Relaxed point defects in BeZnSi2P4 (I-4)

Each is one defect in a periodic cell, named by the atoms that it adds and removes. Nearby atoms may have rearranged, and its site needn't be the most stable one. Unless it was free, the lattice is the bulk crystal's, which may come from another functional.

Fe in place of one Si atom (Be6FeP24Si11Zn6, charge -2, atomic moments summing to 3.4 μB), relaxed in r2SCAN:
48
Lattice="2.6211 -7.8634 -5.1778 2.6211 7.8634 -5.1778 7.8634 -2.6211 5.1778" pbc="T T T"
Be 5.24 0.001 -10.33
Zn 5.201 -2.598 -7.764
P 6.606 -3.909 -6.41
P 3.818 -1.314 -6.431
P 9.096 -1.305 -6.425
P 6.668 1.308 -6.424
P 3.872 3.937 -6.416
Si 5.248 -5.227 -5.184
Be 7.842 -2.613 -5.152
Fe 5.241 -0.005 -5.181
Si 10.473 -0.026 -5.176
Be 7.871 2.605 -5.176
Be 2.621 2.623 -5.147
P 6.564 -6.626 -3.98
P 9.166 -3.865 -3.971
P 3.951 -3.868 -3.942
P 6.543 -1.414 -3.918
P 11.764 -1.387 -3.918
P 3.932 1.418 -3.933
P 9.192 1.352 -3.924
P 6.53 3.864 -3.937
P 3.964 6.62 -3.93
Si 5.255 -7.812 -2.583
Zn 2.665 -5.265 -2.579
Zn 7.863 -5.246 -2.605
Si 10.468 -2.671 -2.578
Si 5.296 -2.643 -2.589
Zn 2.648 0.032 -2.604
Zn 7.847 -0.049 -2.594
Si 5.179 2.638 -2.598
Si 10.493 2.61 -2.583
P 4.015 -1.338 -1.259
P 6.478 1.336 -1.276
P 9.224 -6.585 -1.24
P 6.501 -3.949 -1.207
P 9.256 -1.325 -1.23
P 1.237 1.321 -1.228
P 9.243 3.916 -1.239
Be 10.486 -5.25 -0.026
Si 2.63 -2.615 -0.007
Si 7.886 -2.629 -0.008
Be 5.261 0 -0.028
Si 7.838 2.619 -0.016
P 9.167 -4.003 1.248
P 6.577 -1.256 1.229
P 9.139 1.249 1.223
Zn 5.236 -2.622 2.581
Si 7.865 -0.004 2.591

Fe in place of one Si atom (Be6FeP24Si11Zn6, atomic moments summing to 1.9 μB), loosely relaxed in r2SCAN:
48
Lattice="2.6211 -7.8634 -5.1778 2.6211 7.8634 -5.1778 7.8634 -2.6211 5.1778" pbc="T T T"
Zn 5.321 -2.7 -7.758
Si 7.863 -0.037 -7.774
P 6.631 1.286 -6.464
P 3.839 3.95 -6.459
P 3.889 -1.331 -6.434
P 9.095 -1.326 -6.412
P 6.695 -3.998 -6.32
Be 2.628 -2.617 -5.172
Si 5.257 -0.001 -5.228
Si 10.472 -0.012 -5.187
Be 2.622 7.849 -5.179
Si 5.244 -5.24 -5.137
Be 7.869 -2.607 -5.117
P 9.185 1.39 -3.959
P 4.035 1.461 -4.025
P 6.449 3.766 -4.027
P 3.949 6.58 -3.953
P 6.537 -6.637 -3.912
P 3.937 -3.855 -3.924
P 9.205 -3.863 -3.91
P 11.78 -1.376 -3.947
P 6.53 -1.343 -3.929
Zn 7.876 -5.254 -2.591
Zn 2.614 -5.242 -2.601
Si 5.245 -2.604 -2.587
Si 10.501 -2.619 -2.584
Zn 2.685 0.091 -2.605
Zn 7.807 0.076 -2.588
Fe 5.24 2.615 -2.574
Zn 7.779 5.143 -2.595
P 6.497 -3.915 -1.26
P 9.22 -1.3 -1.261
P 9.242 -6.574 -1.229
P 4.007 -1.301 -1.25
P 1.258 1.321 -1.223
P 6.435 1.382 -1.154
P 9.23 3.909 -1.241
Be 5.252 -5.251 -0.054
Si 2.612 -2.627 -0.06
Si 7.856 -2.607 -0.012
Be 5.24 -0.018 0.044
Be 10.465 0.012 -0.039
Si 7.878 2.611 0.041
P 9.188 -3.947 1.231
P 6.534 -1.299 1.268
P 9.169 1.21 1.266
Si 7.865 -5.213 2.563
Si 7.854 -0.026 2.609

Fe in place of one Si atom (Be6FeP24Si11Zn6, charge +2, atomic moments summing to 2.1 μB), loosely relaxed in r2SCAN:
48
Lattice="2.6211 -7.8634 -5.1778 2.6211 7.8634 -5.1778 7.8634 -2.6211 5.1778" pbc="T T T"
Zn 5.258 -2.621 -7.795
Zn 5.236 2.611 -7.771
P 6.626 -3.955 -6.386
P 3.876 -1.305 -6.408
P 9.101 -1.296 -6.423
P 6.622 1.292 -6.435
P 3.863 3.945 -6.432
Si 5.215 -5.258 -5.168
Be 2.629 -2.626 -5.181
Be 7.911 -2.603 -5.155
Si 5.282 -0.023 -5.194
P 6.475 3.809 -3.97
P 3.935 6.619 -3.956
P 6.54 -6.611 -3.94
P 3.929 -3.874 -3.939
P 9.198 -3.871 -3.927
P 6.551 -1.38 -3.924
P 11.783 -1.375 -3.949
P 4.021 1.425 -3.943
P 9.188 1.38 -3.943
Si 5.244 -7.871 -2.603
Zn 7.871 -5.249 -2.594
Si 5.242 -2.643 -2.596
Si 10.502 -2.616 -2.599
Zn 2.624 0.036 -2.574
Zn 7.873 0.002 -2.61
Zn 7.837 5.207 -2.564
Fe 5.262 2.631 -2.546
P 4.002 -1.326 -1.261
P 9.242 -6.561 -1.241
P 6.491 -3.926 -1.243
P 9.251 -1.318 -1.222
P 1.234 1.322 -1.248
P 6.474 1.311 -1.199
P 9.242 3.905 -1.245
Si 7.869 -7.863 -0.005
Be 5.276 -5.285 -0.036
Si 2.59 -2.605 -0.034
Si 7.859 -2.623 -0.002
Be 5.191 -0.039 0.025
Be 10.461 0.045 -0.02
Si 7.877 2.628 0.015
P 9.187 -3.98 1.234
P 6.535 -1.274 1.237
P 9.166 1.23 1.257
Si 7.871 -5.235 2.575
Si 7.841 -0.005 2.59
Be 7.847 -2.616 5.166

Fe in place of one Si atom (Be6FeP24Si11Zn6, charge -4, atomic moments summing to 2.4 μB), loosely relaxed in r2SCAN:
48
Lattice="2.6211 -7.8634 -5.1778 2.6211 7.8634 -5.1778 7.8634 -2.6211 5.1778" pbc="T T T"
Zn 5.188 -2.582 -7.745
P 6.601 -3.922 -6.409
P 3.845 -1.296 -6.385
P 9.098 -1.291 -6.416
P 6.65 1.295 -6.38
P 3.878 3.948 -6.41
Si 5.233 -5.238 -5.179
Be 13.09 -2.618 -5.154
Fe 5.245 -0.004 -5.183
Si 10.487 -0.015 -5.152
Be 7.862 2.603 -5.18
Be 7.834 -2.614 -5.14
Be 2.635 2.624 -5.142
P 6.57 -6.631 -3.998
P 9.162 -3.859 -3.966
P 3.947 1.396 -3.966
P 3.946 -3.863 -3.949
P 6.535 -1.387 -3.949
P 11.771 -1.395 -3.917
P 9.176 1.363 -3.921
P 6.536 3.849 -3.94
P 3.953 6.64 -3.925
Si 5.243 -7.776 -2.57
Zn 2.685 -5.276 -2.559
Zn 7.862 -5.247 -2.606
Si 10.493 -2.697 -2.562
Si 5.305 -2.62 -2.611
Zn 7.844 -0.069 -2.595
Zn 2.664 0.044 -2.616
Si 5.164 2.618 -2.614
Zn 7.845 5.245 -2.593
P 9.22 -6.593 -1.251
P 4.016 -1.343 -1.267
P 6.481 1.337 -1.28
P 6.49 -3.946 -1.213
P 9.265 -1.339 -1.224
P 1.221 1.318 -1.243
P 9.237 3.909 -1.247
Be 10.494 -5.245 -0.046
Si 7.887 -2.652 0.001
Si 2.643 -2.601 0.014
Be 5.266 0.002 -0.036
Si 7.83 2.617 -0.006
P 9.189 -4.019 1.232
P 6.564 -1.256 1.212
P 9.144 1.246 1.218
Si 7.882 -5.251 2.588
Si 7.845 0 2.577

Fe in place of one Si atom (Be6FeP24Si11Zn6, charge -3, atomic moments summing to 2.6 μB), loosely relaxed in r2SCAN:
48
Lattice="2.6211 -7.8634 -5.1778 2.6211 7.8634 -5.1778 7.8634 -2.6211 5.1778" pbc="T T T"
Be 5.237 -0.002 -10.325
Zn 5.183 -2.586 -7.746
P 6.604 -3.91 -6.416
P 3.831 -1.303 -6.394
P 9.089 -1.3 -6.421
P 6.653 1.297 -6.382
P 3.877 3.94 -6.412
Si 5.247 -5.222 -5.191
Fe 5.239 -0.003 -5.197
Si 10.473 -0.032 -5.171
Be 7.876 2.601 -5.183
Be 7.829 -2.613 -5.141
Be 2.627 2.623 -5.14
P 6.562 -6.626 -3.987
P 9.162 -3.859 -3.975
P 6.528 -1.383 -3.958
P 3.945 1.394 -3.973
P 3.959 -3.866 -3.939
P 11.763 -1.391 -3.91
P 9.191 1.347 -3.92
P 6.527 3.857 -3.932
P 3.964 6.623 -3.917
Si 5.242 -7.786 -2.565
Zn 2.686 -5.277 -2.563
Zn 7.861 -5.243 -2.609
Si 10.48 -2.695 -2.563
Si 5.321 -2.619 -2.608
Zn 7.838 -0.072 -2.603
Zn 2.667 0.047 -2.615
Si 5.152 2.617 -2.617
Si 10.499 2.606 -2.585
Zn 7.848 5.244 -2.593
P 4.019 -1.342 -1.261
P 6.477 1.336 -1.288
P 9.219 -6.587 -1.24
P 6.501 -3.945 -1.208
P 9.265 -1.326 -1.233
P 1.234 1.315 -1.229
P 9.242 3.911 -1.242
Be 10.488 -5.246 -0.032
Si 2.634 -2.609 0.002
Si 7.891 -2.63 -0.014
Be 5.262 0.004 -0.034
Si 7.83 2.615 -0.014
P 9.171 -4.001 1.249
P 6.579 -1.255 1.228
P 9.138 1.248 1.219
Si 7.867 -0.002 2.593

Fe in place of one Si atom (Be6FeP24Si11Zn6, charge -1, atomic moments summing to 4.2 μB), relaxed in r2SCAN:
48
Lattice="2.6211 -7.8634 -5.1778 2.6211 7.8634 -5.1778 7.8634 -2.6211 5.1778" pbc="T T T"
Be 5.243 -0.002 -10.338
Zn 5.223 -2.612 -7.773
P 6.609 -3.921 -6.411
P 3.811 -1.331 -6.433
P 9.103 -1.308 -6.423
P 6.675 1.323 -6.432
P 3.869 3.941 -6.416
Si 5.245 -5.238 -5.186
Be 7.863 -2.629 -5.165
Fe 5.24 -0.001 -5.179
Si 10.475 -0.02 -5.177
P 6.557 -6.622 -3.965
P 9.176 -3.873 -3.958
P 3.951 -3.875 -3.94
P 6.56 -1.426 -3.915
P 11.771 -1.387 -3.926
P 3.909 1.427 -3.922
P 9.192 1.36 -3.931
P 6.532 3.869 -3.938
P 3.962 6.622 -3.933
Si 5.259 -7.832 -2.585
Zn 2.64 -5.253 -2.587
Zn 7.866 -5.249 -2.598
Si 10.473 -2.654 -2.583
Si 5.274 -2.639 -2.586
Zn 2.628 0.007 -2.594
Zn 7.859 -0.026 -2.592
Si 5.202 2.636 -2.594
Si 10.49 2.613 -2.586
P 4.013 -1.329 -1.251
P 6.48 1.33 -1.266
P 9.227 -6.585 -1.239
P 6.501 -3.938 -1.222
P 9.252 -1.326 -1.235
P 1.237 1.319 -1.235
P 9.244 3.916 -1.241
Be 10.474 -5.263 -0.01
Be 5.256 -5.239 0.006
Si 2.627 -2.616 -0.007
Si 7.877 -2.624 -0.007
Be 5.257 0.001 -0.016
Be 10.472 0.014 0.015
Si 7.846 2.621 -0.017
P 9.161 -4.004 1.241
P 6.574 -1.253 1.231
P 9.139 1.252 1.23
Zn 5.244 -2.623 2.581
Si 7.862 -0.005 2.591

Fe in place of one Si atom (Be6FeP24Si11Zn6, charge +1, atomic moments summing to 2.8 μB), loosely relaxed in r2SCAN:
48
Lattice="2.6211 -7.8634 -5.1778 2.6211 7.8634 -5.1778 7.8634 -2.6211 5.1778" pbc="T T T"
Zn 5.296 -2.666 -7.764
Si 7.864 -0.021 -7.771
P 6.629 1.302 -6.457
P 3.847 3.955 -6.456
P 3.879 -1.311 -6.42
P 9.097 -1.309 -6.41
P 6.67 -3.964 -6.316
Be 2.628 -2.612 -5.17
Be 13.101 -2.62 -5.177
Si 5.274 -0.004 -5.226
Si 5.231 -5.246 -5.137
Be 7.887 -2.587 -5.114
P 9.189 1.397 -3.951
P 4.026 1.454 -4.024
P 6.462 3.799 -4.028
P 6.539 -6.62 -3.909
P 9.203 -3.854 -3.904
P 3.94 -3.848 -3.928
P 11.782 -1.364 -3.947
P 6.534 -1.343 -3.918
P 3.941 6.6 -3.944
Zn 2.617 -5.236 -2.604
Zn 7.876 -5.246 -2.584
Si 5.244 -2.607 -2.584
Si 10.505 -2.604 -2.588
Zn 2.662 0.083 -2.594
Zn 7.831 0.065 -2.593
Fe 5.25 2.626 -2.562
Zn 7.798 5.176 -2.579
P 6.495 -3.909 -1.251
P 9.242 -6.559 -1.226
P 4.006 -1.299 -1.249
P 9.231 -1.296 -1.246
P 1.252 1.328 -1.226
P 9.239 3.921 -1.243
P 6.464 1.361 -1.139
Be 5.268 -5.259 -0.054
Si 2.59 -2.6 -0.059
Si 7.857 -7.862 -0.008
Si 7.855 -2.601 -0.01
Be 5.223 -0.018 0.05
Be 10.457 0.037 -0.038
Si 7.888 2.64 0.044
P 9.187 -3.944 1.229
P 6.537 -1.281 1.263
P 9.164 1.223 1.27
Si 7.871 -5.206 2.565
Si 7.848 -0.012 2.615

Fe in place of one Si atom (Be6FeP24Si11Zn6, charge +2, atomic moments summing to 2.4 μB), relaxed in HSE06:
48
Lattice="2.6211 -7.8634 -5.1778 2.6211 7.8634 -5.1778 7.8634 -2.6211 5.1778" pbc="T T T"
Zn 5.291 -2.659 -7.784
Si 7.865 -0.028 -7.78
Zn 5.237 2.605 -7.774
P 3.868 -1.317 -6.415
P 9.091 -1.309 -6.412
P 6.637 1.283 -6.444
P 3.847 3.95 -6.442
P 6.624 -3.935 -6.283
Be 2.626 -2.622 -5.175
Si 5.285 -0.032 -5.223
Si 5.203 -5.256 -5.145
Be 7.912 -2.598 -5.121
P 6.486 3.804 -4.052
P 11.782 -1.385 -3.96
P 4.011 1.423 -4.036
P 9.192 1.399 -3.962
P 3.934 6.617 -3.961
P 6.526 -6.627 -3.934
P 3.922 -3.853 -3.93
P 9.205 -3.863 -3.918
P 6.543 -1.368 -3.919
Zn 7.878 -5.261 -2.595
Si 5.245 -2.635 -2.593
Si 10.506 -2.613 -2.595
Zn 2.651 0.048 -2.588
Zn 7.868 0.031 -2.607
Zn 7.824 5.186 -2.58
Fe 5.245 2.635 -2.543
P 4.015 -1.319 -1.253
P 9.247 -6.565 -1.223
P 6.491 -3.92 -1.246
P 9.253 -1.314 -1.222
P 1.233 1.321 -1.239
P 9.25 3.907 -1.243
P 6.477 1.305 -1.127
Be 5.277 -5.287 -0.06
Si 2.585 -2.602 -0.051
Si 7.862 -7.87 -0.008
Si 7.856 -2.618 -0.005
Be 5.185 -0.038 0.042
Be 10.45 0.057 -0.038
Si 7.887 2.634 0.029
P 9.183 -3.976 1.227
P 6.539 -1.268 1.24
P 9.164 1.217 1.258
Si 7.869 -5.228 2.566
Si 7.841 -0.008 2.6
Be 7.852 -2.619 5.165

Fe in place of one Si atom (Be6FeP24Si11Zn6, charge +1, atomic moments summing to 3 μB), relaxed in HSE06:
48
Lattice="2.6211 -7.8634 -5.1778 2.6211 7.8634 -5.1778 7.8634 -2.6211 5.1778" pbc="T T T"
Zn 5.311 -2.689 -7.76
Si 7.86 -0.032 -7.771
P 6.638 1.288 -6.456
P 3.828 3.964 -6.461
P 3.875 -1.317 -6.417
P 9.086 -1.321 -6.407
P 6.666 -3.948 -6.245
Be 2.627 -2.61 -5.165
Be 13.102 -2.624 -5.174
Si 5.269 -0.004 -5.23
Si 10.472 -0.006 -5.19
Si 5.221 -5.245 -5.121
Be 7.891 -2.578 -5.089
P 4.017 1.466 -4.076
P 6.476 3.803 -4.098
P 11.777 -1.374 -3.955
P 9.19 1.41 -3.971
P 3.944 6.595 -3.954
P 6.529 -6.632 -3.908
P 3.933 -3.838 -3.921
P 9.214 -3.848 -3.907
P 6.527 -1.335 -3.918
Zn 7.888 -5.254 -2.585
Zn 2.615 -5.243 -2.598
Si 5.243 -2.599 -2.583
Si 10.505 -2.604 -2.582
Zn 2.676 0.084 -2.6
Zn 7.828 0.089 -2.595
Fe 5.248 2.639 -2.555
Zn 7.796 5.159 -2.586
P 6.493 -3.906 -1.259
P 9.253 -6.566 -1.212
P 4.019 -1.288 -1.243
P 9.234 -1.288 -1.25
P 1.25 1.322 -1.214
P 9.248 3.915 -1.237
P 6.462 1.353 -1.084
Be 5.271 -5.262 -0.077
Si 2.591 -2.598 -0.079
Be 10.449 0.046 -0.051
Si 7.849 -2.592 -0.02
Be 5.221 -0.019 0.068
Si 7.9 2.638 0.055
P 9.179 -3.939 1.213
P 6.541 -1.277 1.266
P 9.166 1.208 1.272
Si 7.869 -5.201 2.551
Si 7.852 -0.019 2.623

Fe in place of one Si atom (Be6FeP24Si11Zn6, atomic moments summing to 2.2 μB), relaxed in HSE06:
48
Lattice="2.6211 -7.8634 -5.1778 2.6211 7.8634 -5.1778 7.8634 -2.6211 5.1778" pbc="T T T"
Si 7.855 -0.044 -7.772
Zn 5.234 2.612 -7.775
Zn 5.328 -2.716 -7.748
P 6.637 1.274 -6.457
P 3.822 3.96 -6.469
P 3.88 -1.335 -6.432
P 9.079 -1.339 -6.41
P 6.68 -3.97 -6.248
Be 2.628 -2.615 -5.166
Si 5.246 -0.003 -5.234
Si 10.463 -0.02 -5.196
Be 2.624 7.846 -5.175
Si 5.235 -5.242 -5.121
Be 7.87 -2.597 -5.085
P 4.007 1.457 -4.089
P 6.474 3.791 -4.1
P 11.773 -1.385 -3.957
P 9.185 1.401 -3.976
P 3.953 6.575 -3.962
P 6.527 -6.649 -3.908
P 9.219 -3.859 -3.913
P 3.934 -3.846 -3.919
P 6.518 -1.333 -3.928
Zn 7.891 -5.265 -2.591
Si 5.247 -2.599 -2.585
Si 10.501 -2.619 -2.579
Zn 2.696 0.091 -2.621
Zn 7.799 0.099 -2.584
Fe 5.241 2.622 -2.568
Zn 7.777 5.13 -2.601
P 6.499 -3.912 -1.267
P 9.225 -1.293 -1.269
P 9.256 -6.583 -1.213
P 4.021 -1.287 -1.247
P 1.259 1.316 -1.212
P 9.241 3.902 -1.234
P 6.446 1.356 -1.085
Be 5.259 -5.251 -0.078
Si 2.61 -2.619 -0.086
Be 10.456 0.02 -0.058
Si 7.852 -2.597 -0.025
Be 5.242 -0.024 0.071
Si 7.893 2.608 0.053
P 9.177 -3.944 1.212
P 6.544 -1.298 1.276
P 9.175 1.196 1.27
Si 7.863 -5.205 2.547
Si 7.859 -0.034 2.618

Fe in place of one Si atom (Be6FeP24Si11Zn6, charge -1, atomic moments summing to 4.2 μB), relaxed in HSE06:
48
Lattice="2.6211 -7.8634 -5.1778 2.6211 7.8634 -5.1778 7.8634 -2.6211 5.1778" pbc="T T T"
Zn 5.295 -2.664 -7.753
Si 7.86 -0.014 -7.769
Zn 5.231 2.611 -7.751
P 3.863 -1.329 -6.445
P 9.096 -1.308 -6.408
P 6.62 1.269 -6.418
P 3.858 3.967 -6.414
P 6.618 -3.931 -6.313
Si 5.2 -0.009 -5.194
Si 10.47 -0.004 -5.171
Be 2.625 7.853 -5.181
Si 5.227 -5.206 -5.147
Be 7.845 -2.602 -5.132
P 9.215 -3.868 -3.958
P 3.934 1.387 -4.031
P 9.172 1.395 -3.959
P 6.55 3.868 -4.027
P 3.954 6.609 -3.956
P 6.521 -6.628 -3.941
P 3.913 -3.849 -3.911
P 6.515 -1.352 -3.936
P 11.774 -1.393 -3.947
Zn 7.888 -5.255 -2.614
Si 5.238 -2.602 -2.588
Si 10.484 -2.638 -2.59
Zn 2.642 0.036 -2.635
Zn 7.835 0.03 -2.585
Fe 5.244 2.622 -2.58
Zn 7.845 5.199 -2.603
P 6.506 -3.91 -1.272
P 4.011 -1.283 -1.259
P 9.227 -1.332 -1.27
P 9.248 -6.589 -1.233
P 1.255 1.324 -1.218
P 6.506 1.306 -1.152
P 9.239 3.896 -1.227
Be 5.251 -5.219 -0.047
Be 10.479 -5.244 -0.001
Si 2.66 -2.604 -0.024
Si 7.86 -2.615 -0.006
Be 5.262 -0.01 0.035
Be 10.469 -0.017 -0.042
Si 7.891 2.569 0.027
P 9.149 -4.004 1.227
P 6.575 -1.259 1.263
P 9.203 1.208 1.26
Si 7.858 -5.244 2.582
Si 7.886 -0.014 2.599

Fe in place of one Si atom (Be6FeP24Si11Zn6, charge -2, atomic moments summing to 3.5 μB), loosely relaxed in HSE06:
48
Lattice="2.6211 -7.8634 -5.1778 2.6211 7.8634 -5.1778 7.8634 -2.6211 5.1778" pbc="T T T"
Si 7.857 -0.01 -7.763
Zn 5.31 -2.685 -7.74
Zn 5.225 2.611 -7.742
P 3.868 -1.342 -6.457
P 9.084 -1.326 -6.414
P 6.62 1.271 -6.413
P 3.843 3.967 -6.416
P 6.622 -3.928 -6.3
Si 5.237 -5.188 -5.156
Be 2.622 -2.616 -5.169
Si 5.175 -0.001 -5.197
Si 10.466 -0.015 -5.193
Be 2.63 7.848 -5.169
Be 7.82 -2.611 -5.121
P 3.924 1.39 -4.052
P 9.221 -3.875 -3.961
P 9.184 1.388 -3.966
P 6.55 3.874 -4.045
P 3.965 6.6 -3.951
P 6.518 -6.626 -3.937
P 3.913 -3.855 -3.901
P 11.762 -1.393 -3.942
P 6.508 -1.335 -3.939
Zn 7.89 -5.252 -2.615
Si 10.478 -2.65 -2.582
Si 5.235 -2.584 -2.591
Zn 2.664 0.05 -2.648
Zn 7.813 0.053 -2.573
Fe 5.244 2.619 -2.579
Zn 7.835 5.177 -2.615
P 6.498 -3.908 -1.283
P 4.019 -1.267 -1.252
P 9.219 -1.325 -1.29
P 9.256 -6.581 -1.23
P 1.26 1.318 -1.211
P 9.245 3.895 -1.223
P 6.507 1.306 -1.135
Be 5.247 -5.2 -0.042
Si 2.674 -2.609 -0.033
Si 7.858 -2.613 -0.024
Be 5.289 -0.003 0.048
Be 10.464 -0.036 -0.042
Si 7.89 2.551 0.02
P 9.147 -3.988 1.222
P 6.588 -1.274 1.278
P 9.206 1.208 1.266
Si 7.86 -5.235 2.576
Si 7.893 -0.02 2.607

Fe in place of one Si atom (Be6FeP24Si11Zn6, charge -3, atomic moments summing to 2.7 μB), relaxed in HSE06:
48
Lattice="2.6211 -7.8634 -5.1778 2.6211 7.8634 -5.1778 7.8634 -2.6211 5.1778" pbc="T T T"
Si 7.856 -0.007 -7.768
Zn 5.318 -2.693 -7.716
Zn 5.228 2.613 -7.741
P 3.862 -1.343 -6.459
P 9.079 -1.327 -6.414
P 6.618 1.267 -6.412
P 3.845 3.967 -6.413
P 6.655 -3.945 -6.327
Si 5.259 -5.161 -5.17
Be 2.618 -2.616 -5.168
Si 5.15 0.014 -5.187
Si 10.461 -0.019 -5.193
Be 2.637 7.843 -5.17
Be 7.8 -2.615 -5.125
P 9.222 -3.875 -3.971
P 3.932 1.414 -4.031
P 9.177 1.377 -3.961
P 6.54 3.852 -4.018
P 6.52 -6.625 -3.944
P 3.913 -3.849 -3.902
P 11.761 -1.396 -3.942
P 6.498 -1.326 -3.943
P 3.969 6.591 -3.949
Zn 2.673 0.058 -2.666
Zn 7.891 -5.25 -2.621
Si 10.472 -2.655 -2.58
Si 5.235 -2.576 -2.59
Fe 5.246 2.614 -2.581
Zn 7.829 5.175 -2.631
Zn 7.796 0.058 -2.546
P 6.497 -3.907 -1.282
P 4.016 -1.262 -1.253
P 9.221 -1.326 -1.293
P 9.257 -6.586 -1.231
P 1.269 1.324 -1.206
P 6.478 1.33 -1.158
P 9.238 3.891 -1.221
Be 5.238 -5.195 -0.032
Si 2.697 -2.623 -0.019
Si 7.86 -2.61 -0.024
Be 5.303 0.007 0.037
Be 10.472 -0.046 -0.034
Si 7.879 2.525 0.01
P 9.139 -3.994 1.225
P 6.596 -1.266 1.278
P 9.22 1.21 1.265
Si 7.853 -5.242 2.58
Si 7.91 -0.018 2.604
